Relaxed crystal structures

Mn3FeCo8Si4 (Pm-3m), relaxed in r2SCAN:
{"group": "Pm-3m", "cell": {"a": 5.588}, "sites": [["Co", "8g", 0.2479, 0.2479, 0.2479], ["Fe", "1a", 0, 0, 0], ["Mn", "3c", 0, 0.5, 0.5], ["Si", "1b", 0.5, 0.5, 0.5], ["Si", "3d", 0.5, 0, 0]]}

Mn4FeCo7Si4 (P-43m), relaxed in r2SCAN:
{"group": "P-43m", "cell": {"a": 5.578}, "sites": [["Fe", "1a", 0, 0, 0], ["Co", "1b", 0.5, 0.5, 0.5], ["Co", "3c", 0, 0.5, 0.5], ["Co", "3d", 0.5, 0, 0], ["Mn", "4e", 0.2498, 0.2498, 0.2498], ["Si", "4e", 0.7509, 0.7509, 0.7509]]}

Mn4FeCo7Si4 (Amm2), relaxed in r2SCAN:
{"group": "Amm2", "cell": {"a": 3.945, "b": 7.89, "c": 11.153}, "sites": [["Fe", "2a", 0, 0, 0], ["Co", "2a", 0, 0, 0.251], ["Co", "2a", 0, 0, 0.5015], ["Co", "2a", 0, 0, 0.7508], ["Co", "4e", 0.5, 0.2503, 0.001], ["Co", "4e", 0.5, 0.2512, 0.2509], ["Mn", "4d", 0, 0.2495, 0.1257], ["Mn", "2b", 0.5, 0, 0.8766], ["Mn", "2b", 0.5, 0, 0.3758], ["Si", "4d", 0, 0.2498, 0.8763], ["Si", "2b", 0.5, 0, 0.1253], ["Si", "2b", 0.5, 0, 0.6258]]}

Co2FeS4 (Fd-3m), relaxed in r2SCAN:
{"group": "Fd-3m", "origin": 2, "cell": {"a": 9.522}, "sites": [["Fe", "8a", 0.125, 0.125, 0.125], ["Co", "16d", 0.5, 0.5, 0.5], ["S", "32e", 0.2629, 0.2629, 0.2629]]}

MnFeCoAs (F-43m), relaxed in r2SCAN:
{"group": "F-43m", "cell": {"a": 5.689}, "sites": [["Co", "4c", 0.25, 0.25, 0.25], ["Fe", "4d", 0.75, 0.75, 0.75], ["Mn", "4a", 0, 0, 0], ["As", "4b", 0.5, 0.5, 0.5]]}

Mn4FeCo7Si4 (Pmm2), relaxed in r2SCAN:
{"group": "Pmm2", "cell": {"a": 3.969, "b": 3.969, "c": 11.215}, "sites": [["Mn", "1a", 0, 0, 0], ["Co", "1d", 0.5, 0.5, 0], ["Mn", "1b", 0, 0.5, 0.1266], ["Si", "1c", 0.5, 0, 0.1284], ["Co", "1a", 0, 0, 0.253], ["Co", "1d", 0.5, 0.5, 0.2526], ["Fe", "1c", 0.5, 0, 0.376], ["Si", "1b", 0, 0.5, 0.3756], ["Co", "1a", 0, 0, 0.4969], ["Co", "1d", 0.5, 0.5, 0.497], ["Mn", "1b", 0, 0.5, 0.6234], ["Si", "1c", 0.5, 0, 0.6258], ["Co", "1a", 0, 0, 0.749], ["Co", "1d", 0.5, 0.5, 0.7492], ["Mn", "1c", 0.5, 0, 0.8732], ["Si", "1b", 0, 0.5, 0.8693]]}
